Relaxed surfaces of Zn2SbN3 (C2/m)

Miller indices refer to the conventional cell with roughly a = 5.4 Å, b = 9.3 Å, c = 5.4 Å, beta = 109.5°. A slab's termination, or an adsorbate's site, needn't be the most stable one. Unless it was free, the lattice is the bulk crystal's, which may come from another functional.

A (10-1) slab with S added as an adsorbate (N24SSb8Zn16), relaxed in HSE06+D4 with the first 24 atoms held:
49
Lattice="6.2511 0 0 0 9.3449 0 0 0 21.0415" pbc="T T F"
Zn 3.217 4.672 5.616
N 0.011 2.843 5.748
Zn 0.116 4.672 5.682
N 0.011 6.502 5.748
N 2.875 0 5.79
Sb 1.515 1.555 6.012
Zn 4.735 1.563 5.999
N 3.149 2.862 6
N 3.149 6.483 6
Sb 1.515 7.79 6.012
Zn 4.735 7.782 5.999
N 0.032 0 6.118
N 1.613 1.644 8.103
N 4.579 4.672 8.081
N 1.613 7.701 8.103
Zn 0 0 8.175
Zn 3.126 0 8.175
N 4.638 1.644 8.248
Zn 0 3.133 8.175
Sb 3.126 3.11 8.175
Zn 0 6.212 8.175
Sb 3.126 6.234 8.175
N 4.638 7.701 8.248
N 1.673 4.672 8.27
Zn 4.923 4.76 10.114
N 3.01 2.886 10.23
N 3.241 6.295 10.247
N 6.099 0.084 10.289
Zn 1.479 1.48 10.261
Sb 4.577 1.571 10.384
Zn 1.948 4.644 10.417
Zn 1.649 7.771 10.431
Sb 4.685 7.817 10.367
N 3.235 9.295 10.428
N 5.987 3.071 10.471
N 6.166 6.396 10.45
N 1.406 4.651 12.271
Sb 0.054 3.132 12.501
Sb 0.136 6.226 12.494
N 4.768 7.564 12.549
N 4.64 1.849 12.554
N 1.566 7.567 12.714
Zn 1.416 0.038 12.847
Zn 4.746 0.037 12.957
N 1.438 1.843 12.993
Zn 3.013 2.959 12.998
Zn 3.14 6.505 12.99
N 5.428 4.706 13.529
S 3.878 4.732 14.253
